Relaxed crystal structures

TaSe2 (P-6m2), relaxed in rev-vdW-DF2:
{"group": "P-6m2", "cell": {"a": 3.447, "c": 25.498}, "sites": [["Ta", "1a", 0, 0, 0], ["Ta", "1d", "1/3", "2/3", 0.5], ["Ta", "2g", 0, 0, 0.2483], ["Se", "2g", 0, 0, 0.434], ["Se", "2h", "1/3", "2/3", 0.066], ["Se", "2i", "2/3", "1/3", 0.1825], ["Se", "2i", "2/3", "1/3", 0.3144]]}

NbTe2 (P-6m2), relaxed in rev-vdW-DF2:
{"group": "P-6m2", "cell": {"a": 3.675, "c": 27.021}, "sites": [["Nb", "1a", 0, 0, 0], ["Nb", "1d", "1/3", "2/3", 0.5], ["Nb", "2g", 0, 0, 0.2475], ["Te", "2g", 0, 0, 0.432], ["Te", "2h", "1/3", "2/3", 0.0678], ["Te", "2i", "2/3", "1/3", 0.1801], ["Te", "2i", "2/3", "1/3", 0.3158]]}

MoTe2 (P-6m2), relaxed in rev-vdW-DF2:
{"group": "P-6m2", "cell": {"a": 3.541, "c": 28.5}, "sites": [["Mo", "1a", 0, 0, 0], ["Mo", "1d", "1/3", "2/3", 0.5], ["Mo", "2g", 0, 0, 0.2525], ["Te", "2g", 0, 0, 0.4364], ["Te", "2h", "1/3", "2/3", 0.0636], ["Te", "2i", "2/3", "1/3", 0.189], ["Te", "2i", "2/3", "1/3", 0.3162]]}

TaS2 (P-6m2), relaxed in rev-vdW-DF2:
{"group": "P-6m2", "cell": {"a": 3.319, "c": 24.186}, "sites": [["Ta", "1a", 0, 0, 0], ["Ta", "1d", "1/3", "2/3", 0.5], ["Ta", "2g", 0, 0, 0.2481], ["S", "2g", 0, 0, 0.4352], ["S", "2h", "1/3", "2/3", 0.0648], ["S", "2i", "2/3", "1/3", 0.1835], ["S", "2i", "2/3", "1/3", 0.3131]]}

NbS2 (P-6m2), relaxed in rev-vdW-DF2:
{"group": "P-6m2", "cell": {"a": 3.327, "c": 23.9}, "sites": [["Nb", "1a", 0, 0, 0], ["Nb", "1d", "1/3", "2/3", 0.5], ["Nb", "2g", 0, 0, 0.2475], ["S", "2g", 0, 0, 0.4344], ["S", "2h", "1/3", "2/3", 0.0656], ["S", "2i", "2/3", "1/3", 0.1822], ["S", "2i", "2/3", "1/3", 0.3133]]}

TaTe2 (P-6m2), relaxed in rev-vdW-DF2:
{"group": "P-6m2", "cell": {"a": 3.676, "c": 27.247}, "sites": [["Ta", "1a", 0, 0, 0], ["Ta", "1d", "1/3", "2/3", 0.5], ["Ta", "2g", 0, 0, 0.248], ["Te", "2g", 0, 0, 0.4327], ["Te", "2h", "1/3", "2/3", 0.0671], ["Te", "2i", "2/3", "1/3", 0.1812], ["Te", "2i", "2/3", "1/3", 0.3155]]}

MoS2 (P-6m2), relaxed in rev-vdW-DF2:
{"group": "P-6m2", "cell": {"a": 3.173, "c": 24.725}, "sites": [["Mo", "1a", 0, 0, 0], ["Mo", "1d", "1/3", "2/3", 0.5], ["Mo", "2g", 0, 0, 0.2513], ["S", "2g", 0, 0, 0.4366], ["S", "2h", "1/3", "2/3", 0.0634], ["S", "2i", "2/3", "1/3", 0.188], ["S", "2i", "2/3", "1/3", 0.3147]]}
